Relaxed structures: R3m BaTiO3(11-20) on Cc BiScO3(010)

4 cells of BaTiO3(11-20) on 1 of BiScO3(010), with [1-100] along [100]; the film is strained by +3.2% and +0.5% in the plane and +0.0% along its normal. The learned potential PET-MAD placed the film on the substrate, for up to three pairs of terminations. DFT then relaxed up to 6 Å on each side of the interface, with the rest of the substrate held and the rest of the film rigid, and the same atoms of each slab alone.

The strained slab of R3m BaTiO3(11-20) alone (28 Ba, 84 O and 28 Ti atoms), relaxed in r2SCAN+rVV10:
140
Lattice="9.8554 0 0 3.1643 9.5394 0 0 0 33.6" pbc="T T F"
O 2.229 0.26 7.205
O 5.49 2.629 7.199
O 8.727 5.045 7.21
O 11.98 7.435 7.21
Ba 9.655 0.269 8.245
Ba 9.551 7.426 8.239
Ba 3.066 2.631 8.256
Ba 6.308 5.018 8.256
O 4.769 0.115 8.376
Ti 6.255 1.68 8.427
O 8.033 2.507 8.369
Ti 9.501 4.077 8.42
O 11.281 4.892 8.359
Ti 2.892 6.462 8.418
O 4.675 7.27 8.364
Ti 6.152 8.833 8.426
O 7.271 0.086 9.661
O 10.529 2.47 9.667
O 3.922 4.85 9.67
O 7.175 7.235 9.663
O 5.556 2.554 9.849
O 2.297 0.165 9.854
O 8.812 4.935 9.855
O 12.065 7.319 9.856
O 9.634 0.171 11.125
Ti 1.428 1.598 11.124
O 3.037 2.553 11.127
Ti 4.682 3.983 11.126
O 6.29 4.939 11.126
Ti 7.939 6.369 11.123
O 9.543 7.328 11.123
Ti 11.194 8.752 11.123
Ba 4.744 0.282 11.189
Ba 8 2.668 11.188
Ba 11.256 5.049 11.184
Ba 4.653 7.432 11.186
O 7.209 0.176 12.499
O 10.464 2.561 12.502
O 3.864 4.947 12.503
O 7.119 7.332 12.5
O 2.287 0.169 12.619
O 5.543 2.554 12.618
O 8.797 4.94 12.618
O 12.052 7.325 12.618
O 4.701 0.158 13.977
Ba 9.665 0.294 13.978
Ti 6.364 1.602 13.977
O 7.956 2.543 13.977
Ba 3.065 2.679 13.978
Ti 9.619 3.986 13.977
O 11.211 4.928 13.977
Ba 6.32 5.064 13.978
Ti 3.018 6.371 13.977
O 4.61 7.312 13.977
Ba 9.575 7.449 13.978
Ti 6.273 8.756 13.977
O 2.3 0.14 15.371
O 7.226 0.142 15.414
O 5.555 2.525 15.371
O 10.481 2.527 15.414
O 3.881 4.912 15.414
O 8.81 4.91 15.371
O 7.136 7.296 15.414
O 12.064 7.295 15.371
O 9.629 0.158 16.805
Ba 4.738 0.294 16.806
Ti 1.436 1.602 16.805
O 3.028 2.543 16.805
Ba 7.993 2.679 16.806
Ti 4.691 3.986 16.805
O 6.283 4.928 16.805
Ba 11.247 5.064 16.806
Ti 7.946 6.371 16.805
O 9.538 7.312 16.805
Ba 4.647 7.449 16.806
Ti 11.201 8.756 16.805
O 2.299 0.142 18.242
O 7.227 0.14 18.199
O 5.553 2.527 18.242
O 10.482 2.525 18.199
O 3.882 4.91 18.199
O 8.808 4.912 18.242
O 7.137 7.295 18.199
O 12.063 7.296 18.242
O 4.701 0.158 19.633
Ba 9.665 0.294 19.634
Ti 6.364 1.602 19.633
O 7.956 2.543 19.633
Ba 3.065 2.679 19.634
Ti 9.619 3.986 19.633
O 11.211 4.928 19.633
Ba 6.32 5.064 19.634
Ti 3.018 6.371 19.633
O 4.61 7.312 19.633
Ba 9.575 7.449 19.634
Ti 6.273 8.756 19.633
O 2.3 0.14 21.027
O 5.555 2.525 21.027
O 8.81 4.91 21.027
O 12.064 7.295 21.027
O 7.226 0.142 21.07
O 10.481 2.527 21.07
O 3.881 4.912 21.07
O 7.136 7.296 21.07
Ba 4.75 0.269 22.429
Ba 8.005 2.654 22.429
Ba 11.26 5.039 22.429
Ba 4.66 7.423 22.429
O 9.635 0.159 22.477
Ti 1.433 1.585 22.481
O 3.034 2.544 22.477
Ti 4.688 3.97 22.481
O 6.289 4.929 22.477
Ti 7.943 6.354 22.481
O 9.544 7.314 22.477
Ti 11.198 8.739 22.481
O 2.301 0.163 23.772
O 5.556 2.548 23.772
O 8.811 4.933 23.772
O 12.066 7.317 23.772
O 7.263 0.081 23.924
O 10.519 2.466 23.924
O 3.918 4.851 23.924
O 7.173 7.235 23.924
Ti 6.247 1.687 25.205
Ti 9.502 4.072 25.205
Ti 2.901 6.457 25.205
Ti 6.156 8.841 25.205
O 4.771 0.101 25.273
O 8.026 2.485 25.273
O 11.281 4.87 25.273
O 4.68 7.255 25.273
Ba 9.646 0.256 25.358
Ba 3.045 2.641 25.358
Ba 6.3 5.025 25.358
Ba 9.555 7.41 25.358
O 2.218 0.267 26.416
O 5.473 2.652 26.416
O 8.728 5.037 26.416
O 11.982 7.422 26.416
